Relaxed structures from a DFT study of C at the asymmetric 61.9° grain boundary (1 -5 5)/(-7 -1 1) (Σ17) in bcc Mo

They can include metastable forms and reference structures, such as a clean host or a free molecule. Learned potentials proposed many of the starting structures, and made any amorphous part.

The boundary with its guests taken out again (Mo274), relaxed in r2SCAN:
274
Lattice="8.9117 0 -0.0006 2.2279 15.9106 -0.0052 4.4424 -2.733 30.7044" pbc="T T T"
Mo 3.342 7.955 0
Mo 7.798 7.955 0
Mo 5.569 9.515 0.229
Mo 10.025 9.515 0.229
Mo 3.342 11.073 0.457
Mo 7.798 11.073 0.457
Mo 5.57 12.631 0.69
Mo 10.026 12.631 0.69
Mo 3.341 14.19 0.901
Mo 7.796 14.19 0.901
Mo 5.569 15.752 1.099
Mo 10.025 15.752 1.099
Mo 1.115 1.412 1.298
Mo 5.57 1.412 1.298
Mo 3.342 2.979 1.516
Mo 7.798 2.979 1.516
Mo 1.113 4.54 1.755
Mo 5.569 4.54 1.755
Mo 3.342 6.088 1.988
Mo 7.798 6.088 1.988
Mo 5.569 7.643 2.218
Mo 10.025 7.643 2.218
Mo 3.342 9.205 2.428
Mo 7.798 9.205 2.428
Mo 5.57 10.763 2.668
Mo 10.026 10.763 2.668
Mo 3.341 12.318 2.907
Mo 7.797 12.318 2.907
Mo 5.569 13.871 3.114
Mo 10.025 13.871 3.114
Mo 3.342 15.436 3.296
Mo 7.798 15.436 3.296
Mo 3.342 1.105 3.477
Mo 7.798 1.105 3.477
Mo 1.114 2.681 3.7
Mo 5.569 2.681 3.7
Mo 3.341 4.243 3.968
Mo 7.797 4.243 3.968
Mo 5.57 5.783 4.247
Mo 10.026 5.783 4.247
Mo 3.341 7.306 4.411
Mo 7.797 7.306 4.411
Mo 5.569 8.885 4.615
Mo 10.025 8.885 4.615
Mo 3.341 10.474 4.85
Mo 7.797 10.474 4.85
Mo 5.57 12.02 5.149
Mo 10.026 12.02 5.149
Mo 3.342 13.572 5.368
Mo 7.798 13.572 5.368
Mo 5.569 15.133 5.493
Mo 10.025 15.133 5.493
Mo 1.114 0.795 5.618
Mo 5.57 0.795 5.618
Mo 3.341 2.397 5.845
Mo 7.797 2.397 5.845
Mo 5.569 3.961 6.173
Mo 10.024 3.961 6.173
Mo 3.341 5.471 6.561
Mo 7.797 5.471 6.561
Mo 3.34 8.464 6.613
Mo 7.796 8.464 6.613
Mo 5.568 6.967 6.889
Mo 10.024 6.967 6.889
Mo 5.568 10.059 7.034
Mo 10.024 10.059 7.034
Mo 3.341 11.684 7.386
Mo 7.797 11.684 7.385
Mo 5.568 13.343 7.638
Mo 10.024 13.343 7.638
Mo 3.343 14.96 7.731
Mo 7.798 14.96 7.731
Mo 3.342 0.599 7.751
Mo 7.798 0.599 7.751
Mo 5.568 2.032 7.904
Mo 10.024 2.032 7.904
Mo 3.34 3.489 8.383
Mo 7.796 3.489 8.383
Mo 5.569 4.973 8.844
Mo 10.025 4.973 8.844
Mo 3.34 9.214 8.884
Mo 7.796 9.214 8.884
Mo 5.568 11.249 9.31
Mo 10.023 11.249 9.31
Mo 3.339 6.549 9.454
Mo 7.795 6.549 9.454
Mo 7.795 13.29 9.664
Mo 12.251 13.29 9.664
Mo 3.337 -0.487 9.978
Mo 7.793 -0.487 9.978
Mo 5.567 8.698 10.189
Mo 10.023 8.698 10.189
Mo 5.563 2.004 10.377
Mo 10.018 2.004 10.377
Mo 3.337 4.197 10.83
Mo 7.793 4.197 10.83
Mo 3.338 10.926 10.761
Mo 7.794 10.926 10.761
Mo 5.566 13.098 11.146
Mo 10.022 13.098 11.146
Mo 5.564 6.301 11.236
Mo 10.02 6.301 11.236
Mo 5.566 -0.6 11.446
Mo 10.022 -0.6 11.446
Mo 3.338 1.607 11.811
Mo 7.794 1.607 11.811
Mo 3.336 8.418 11.772
Mo 7.792 8.418 11.772
Mo 5.565 3.817 12.283
Mo 10.021 3.817 12.283
Mo 5.565 10.595 12.278
Mo 10.021 10.595 12.278
Mo 7.792 12.804 12.709
Mo 12.248 12.804 12.709
Mo 3.335 5.984 12.751
Mo 7.791 5.984 12.751
Mo 3.335 -0.895 13.05
Mo 7.791 -0.895 13.05
Mo 5.563 8.13 13.274
Mo 10.019 8.13 13.274
Mo 5.563 1.282 13.404
Mo 10.018 1.282 13.404
Mo 3.335 3.465 13.847
Mo 7.791 3.465 13.847
Mo 7.791 10.3 13.786
Mo 12.247 10.3 13.786
Mo 5.563 12.499 14.208
Mo 10.019 12.499 14.208
Mo 5.563 5.65 14.338
Mo 10.019 5.65 14.338
Mo 5.563 -1.204 14.555
Mo 10.018 -1.204 14.555
Mo 3.334 0.986 14.92
Mo 7.79 0.986 14.92
Mo 7.791 7.822 14.851
Mo 12.247 7.822 14.851
Mo 5.563 9.997 15.339
Mo 10.019 9.997 15.339
Mo 5.562 3.171 15.365
Mo 10.017 3.171 15.365
Mo 7.79 12.181 15.784
Mo 12.246 12.181 15.784
Mo 3.333 5.346 15.853
Mo 7.789 5.346 15.853
Mo 5.562 14.372 16.149
Mo 10.018 14.372 16.149
Mo 5.561 7.518 16.366
Mo 10.017 7.518 16.366
Mo 5.561 0.669 16.495
Mo 10.017 0.669 16.495
Mo 3.333 2.868 16.918
Mo 7.789 2.868 16.918
Mo 7.789 9.702 16.856
Mo 12.245 9.702 16.856
Mo 5.562 11.886 17.3
Mo 10.018 11.886 17.3
Mo 5.561 5.038 17.429
Mo 10.017 5.038 17.429
Mo 7.789 14.063 17.653
Mo 12.245 14.063 17.653
Mo 3.332 0.364 17.995
Mo 7.788 0.364 17.995
Mo 7.789 7.184 17.952
Mo 12.245 7.184 17.952
Mo 5.559 2.572 18.426
Mo 10.015 2.572 18.426
Mo 5.56 9.351 18.42
Mo 10.015 9.351 18.42
Mo 7.788 4.75 18.932
Mo 12.244 4.75 18.932
Mo 7.787 11.561 18.893
Mo 12.242 11.561 18.893
Mo 5.558 13.768 19.258
Mo 10.014 13.768 19.258
Mo 5.56 6.866 19.468
Mo 10.016 6.866 19.468
Mo 5.558 0.069 19.558
Mo 10.014 0.069 19.558
Mo 7.786 2.242 19.942
Mo 12.242 2.242 19.942
Mo 7.787 8.971 19.874
Mo 12.243 8.971 19.874
Mo 5.562 11.163 20.327
Mo 10.018 11.163 20.327
Mo 5.557 4.47 20.514
Mo 10.013 4.47 20.514
Mo 7.787 13.655 20.726
Mo 12.243 13.655 20.726
Mo 3.329 -0.122 21.04
Mo 7.785 -0.122 21.04
Mo 7.785 6.619 21.25
Mo 12.241 6.619 21.25
Mo 5.557 1.919 21.393
Mo 10.013 1.919 21.393
Mo 7.784 3.954 21.819
Mo 12.24 3.954 21.819
Mo 5.555 8.195 21.86
Mo 10.011 8.195 21.86
Mo 7.784 9.679 22.321
Mo 12.24 9.679 22.321
Mo 5.556 11.136 22.8
Mo 10.012 11.136 22.8
Mo 7.782 -1.792 22.973
Mo 12.238 -1.792 22.973
Mo 7.782 12.569 22.952
Mo 12.238 12.569 22.952
Mo 5.557 -0.176 23.066
Mo 10.012 -0.176 23.066
Mo 7.784 1.484 23.318
Mo 12.239 1.484 23.318
Mo 5.556 3.109 23.67
Mo 10.012 3.109 23.67
Mo 5.556 6.201 23.815
Mo 10.012 6.201 23.815
Mo 7.784 4.704 24.09
Mo 12.24 4.704 24.09
Mo 7.783 7.697 24.143
Mo 12.239 7.697 24.143
Mo 5.556 9.207 24.531
Mo 10.012 9.207 24.531
Mo 7.783 10.771 24.859
Mo 12.239 10.771 24.859
Mo 10.011 12.373 25.086
Mo 14.466 12.373 25.086
Mo 5.555 -1.965 25.211
Mo 10.011 -1.965 25.211
Mo 7.782 -0.404 25.336
Mo 12.238 -0.404 25.336
Mo 5.554 1.148 25.555
Mo 10.01 1.148 25.555
Mo 7.783 2.694 25.854
Mo 12.239 2.694 25.854
Mo 5.555 4.283 26.089
Mo 10.011 4.283 26.089
Mo 7.783 5.861 26.293
Mo 12.239 5.861 26.293
Mo 5.554 7.385 26.457
Mo 10.01 7.385 26.457
Mo 7.783 8.925 26.736
Mo 12.239 8.925 26.736
Mo 10.011 10.487 27.004
Mo 14.467 10.487 27.004
Mo 7.782 12.063 27.226
Mo 12.238 12.063 27.226
Mo 7.783 -2.268 27.408
Mo 12.238 -2.268 27.408
Mo 5.555 -0.703 27.59
Mo 10.011 -0.703 27.59
Mo 7.783 0.85 27.797
Mo 12.239 0.85 27.797
Mo 5.554 2.405 28.036
Mo 10.01 2.405 28.036
Mo 7.783 3.963 28.276
Mo 12.238 3.963 28.276
Mo 5.555 5.525 28.486
Mo 10.011 5.525 28.486
Mo 7.783 7.079 28.716
Mo 12.238 7.079 28.716
Mo 10.011 8.628 28.949
Mo 14.467 8.628 28.949
Mo 7.782 10.189 29.188
Mo 12.238 10.189 29.188
Mo 10.01 11.756 29.406
Mo 14.466 11.756 29.406
Mo 5.555 -2.584 29.605
Mo 10.011 -2.584 29.605
Mo 7.784 -1.022 29.803
Mo 12.24 -1.022 29.803
Mo 5.555 0.536 30.014
Mo 10.01 0.536 30.014
Mo 7.782 2.095 30.247
Mo 12.238 2.095 30.247
Mo 5.555 3.653 30.474
Mo 10.011 3.653 30.474
